Relaxed structures: Cmcm HfGe2(010) on Cmc21 Bi2GeO5(100)

2 cells of HfGe2(010) on 1 of Bi2GeO5(100), with [10-1] along [001]; the film is strained by +3.4% and +0.7% in the plane and −1.5% along its normal. The learned potential PET-MAD placed the film on the substrate, for up to three pairs of terminations. DFT then relaxed up to 6 Å on each side of the interface, with the rest of the substrate held and the rest of the film rigid, and the same atoms of each slab alone.

The strained slab of Cmcm HfGe2(010) alone (16 Ge and 8 Hf atoms), relaxed in r2SCAN+rVV10:
24
Lattice="5.356 0 0 0 5.4836 0 0 0 25.6" pbc="T T F"
Ge 2.87 1.353 6.015
Hf 2.872 4.096 6.649
Hf 0.193 1.356 6.668
Ge 0.194 4.098 7.022
Ge 1.624 0.074 8.708
Ge 4.123 2.642 8.71
Hf 1.468 2.799 9.519
Hf 4.279 5.4 9.519
Ge 0.196 1.36 11.655
Ge 2.874 1.356 11.66
Ge 0.197 4.098 11.66
Ge 2.874 4.102 11.655
Hf 4.21 2.731 13.796
Hf 1.531 5.473 13.796
Ge 1.531 2.731 14.454
Ge 4.209 5.473 14.454
Ge 0.193 1.355 16.366
Ge 2.871 4.097 16.366
Hf 2.871 1.356 16.656
Hf 0.193 4.098 16.656
Ge 4.211 2.731 18.907
Ge 1.533 5.473 18.907
Ge 1.532 2.738 18.955
Ge 4.21 5.48 18.955

The interface (12 Bi, 22 Ge, 8 Hf and 30 O atoms), relaxed in r2SCAN+rVV10:
72
Lattice="5.356 0 0 0 5.4836 0 0 0 50.4" pbc="T T F"
O 4.488 0.635 6.69
O 1.809 4.865 6.688
Bi 2.648 1.027 7.582
Bi 5.326 4.469 7.577
O 0.733 0.476 9.069
O 3.412 5.013 9.067
O 3.947 2.351 9.901
O 1.27 3.139 9.899
Ge 0.226 1.696 10.188
Ge 2.904 3.795 10.186
O 0.362 1.156 11.835
O 3.04 4.335 11.833
Bi 2.695 1.226 12.833
Bi 0.017 4.258 12.833
O 4.139 0.052 14.103
O 1.461 2.69 14.133
O 4.139 2.794 14.133
O 1.461 5.431 14.103
Bi 0.017 1.516 15.403
Bi 2.695 3.968 15.403
O 3.13 1.806 16.516
O 0.452 3.678 16.516
O 1.132 0.492 18.036
Ge 2.844 1.027 18.036
Ge 0.166 4.457 18.036
O 3.81 4.992 18.036
O 3.13 1.806 19.556
O 0.452 3.678 19.556
Bi 0.017 1.516 20.669
Bi 2.695 3.968 20.669
O 1.461 2.69 21.939
O 4.139 2.794 21.939
O 4.139 0.052 21.968
O 1.461 5.431 21.968
Bi 2.695 1.226 23.238
Bi 0.017 4.258 23.238
O 3.057 4.483 24.288
O 0.468 0.968 24.363
O 3.8 2.248 25.834
Ge 0.147 1.748 25.87
Ge 2.851 3.765 25.852
O 1.12 3.26 25.988
O 3.25 4.654 27.273
O 0.441 0.939 27.377
Bi 5.261 4.586 28.311
Bi 2.602 1.806 29.107
O 4.085 0.174 29.729
O 1.479 5.468 29.728
Ge 1.34 2.674 31.449
Ge 4.108 2.723 31.397
Ge 1.359 5.274 31.535
Ge 4.136 5.311 31.539
Hf 0.051 1.295 33.511
Hf 2.731 4.026 33.554
Ge 0.051 4.029 34.248
Ge 2.73 1.287 34.261
Ge 4.075 2.642 36.04
Ge 1.397 5.384 36.04
Hf 1.398 2.644 36.703
Hf 4.076 5.386 36.703
Ge 0.057 1.275 38.838
Ge 2.736 1.27 38.843
Ge 0.058 4.012 38.843
Ge 2.735 4.016 38.838
Hf 4.072 2.642 40.957
Hf 1.394 5.384 40.957
Ge 1.393 2.644 41.651
Ge 4.071 5.386 41.651
Hf 2.732 1.271 43.619
Hf 0.054 4.013 43.619
Ge 0.057 1.271 43.804
Ge 2.735 4.013 43.804

The strained slab of Cmcm HfGe2(010) alone (16 Ge and 8 Hf atoms), relaxed in r2SCAN+rVV10:
24
Lattice="5.356 0 0 0 5.4836 0 0 0 25.6" pbc="T T F"
Ge 1.397 2.596 6.638
Ge 4.074 2.597 6.56
Ge 1.397 5.337 6.554
Ge 4.074 5.336 6.638
Hf 0.058 1.223 8.9
Hf 2.735 3.966 8.902
Ge 2.736 1.224 9.226
Ge 0.057 3.965 9.22
Ge 4.075 2.595 11.178
Ge 1.397 5.337 11.178
Hf 1.398 2.597 11.841
Hf 4.076 5.338 11.841
Ge 0.057 1.227 13.976
Ge 2.736 1.223 13.981
Ge 0.058 3.965 13.981
Ge 2.735 3.969 13.976
Hf 4.073 2.594 16.095
Hf 1.395 5.336 16.095
Ge 1.393 2.597 16.789
Ge 4.071 5.338 16.789
Hf 2.732 1.223 18.757
Hf 0.054 3.965 18.757
Ge 0.057 1.223 18.942
Ge 2.735 3.965 18.942
